Relaxed crystal structures

NaNi(SO4)F (C2/c), relaxed in r2SCAN+U:
{"group": "C2/c", "cell": {"a": 6.593, "b": 8.536, "c": 7.094, "beta": 114.74}, "sites": [["Na", "4e", 0, 0.3365, 0.25], ["Ni", "4a", 0, 0, 0], ["S", "4e", 0, 0.6823, 0.25], ["O", "8f", 0.1067, 0.2187, 0.6447], ["O", "8f", 0.1682, 0.4207, 0.906], ["F", "4e", 0, 0.0864, 0.25]]}

La2NiO3F2 (Cccm), relaxed in r2SCAN+U:
{"group": "Cccm", "cell": {"a": 12.981, "b": 5.802, "c": 5.65}, "sites": [["La", "8l", 0.3912, 0.7847, 0], ["Ni", "4e", 0.25, 0.25, 0], ["O", "8g", 0.2735, 0, 0.25], ["O", "4b", 0, 0.5, 0.25], ["F", "8l", 0.4094, 0.3618, 0]]}

Ni2O(SO4) (I41/amd), relaxed in PBE+U:
{"group": "I4_1/amd", "origin": 2, "cell": {"a": 5.528, "c": 11.994}, "sites": [["Ni", "8c", 0, 0, 0], ["S", "4b", 0, 0.25, 0.375], ["O", "4a", 0, 0.75, 0.125], ["O", "16h", 0, 0.474, 0.3058]]}

Ni2(AsO4)F (I41/amd), relaxed in r2SCAN+U:
{"group": "I4_1/amd", "origin": 2, "cell": {"a": 5.465, "c": 12.779}, "sites": [["Ni", "8c", 0, 0, 0], ["As", "4b", 0, 0.25, 0.375], ["F", "4a", 0, 0.75, 0.125], ["O", "16h", 0, 0.5065, 0.3018]]}

NiMn(AsO4)F (C2/c), relaxed in r2SCAN+U:
{"group": "C2/c", "cell": {"a": 7.855, "b": 7.878, "c": 7.603, "beta": 121.38}, "sites": [["Ni", "4a", 0, 0, 0], ["Mn", "4c", 0.25, 0.25, 0], ["As", "4e", 0, 0.3706, 0.25], ["F", "4e", 0, 0.8951, 0.25], ["O", "8f", 0.035, 0.2481, 0.089], ["O", "8f", 0.801, 0.5007, 0.1231]]}

Ni2VO4F (I41/amd), relaxed in r2SCAN+U:
{"group": "I4_1/amd", "origin": 2, "cell": {"a": 5.464, "c": 13.036}, "sites": [["Ni", "8c", 0, 0, 0], ["V", "4b", 0, 0.25, 0.375], ["F", "4a", 0, 0.75, 0.125], ["O", "16h", 0, 0.509, 0.3011]]}

NiMnO(AsO4) (C2/c), relaxed in PBE+U:
{"group": "C2/c", "cell": {"a": 7.682, "b": 8.186, "c": 7.362, "beta": 123.15}, "sites": [["Ni", "4a", 0, 0, 0], ["Mn", "4c", 0.25, 0.25, 0], ["As", "4e", 0, 0.3626, 0.25], ["O", "4e", 0, 0.852, 0.25], ["O", "8f", 0.0911, 0.2302, 0.1393], ["O", "8f", 0.7999, 0.4837, 0.0704]]}

NiFeO(AsO4) (C2/m), relaxed in r2SCAN+U:
{"group": "C2/m", "cell": {"a": 9.457, "b": 6.34, "c": 7.803, "beta": 119.75}, "sites": [["Ni", "4e", 0.25, 0.25, 0], ["Fe", "4i", 0.5637, 0, 0.2179], ["As", "4i", 0.112, 0, 0.2922], ["O", "4i", 0.653, 0, 0.0528], ["O", "4i", 0.2061, 0, 0.1565], ["O", "8j", 0.9882, 0.2152, 0.2352], ["O", "4i", 0.24, 0, 0.5342]]}

NiFeO(AsO4) (Imma), relaxed in r2SCAN+U:
{"group": "Imma", "cell": {"a": 5.533, "b": 5.534, "c": 12.418}, "sites": [["Ni", "4a", 0, 0, 0], ["Fe", "4d", 0.25, 0.25, 0.75], ["As", "4e", 0, 0.25, 0.3824], ["O", "4e", 0, 0.25, 0.8663], ["O", "8h", 0, 0.5054, 0.3069], ["O", "8i", 0.2565, 0.25, 0.4521]]}
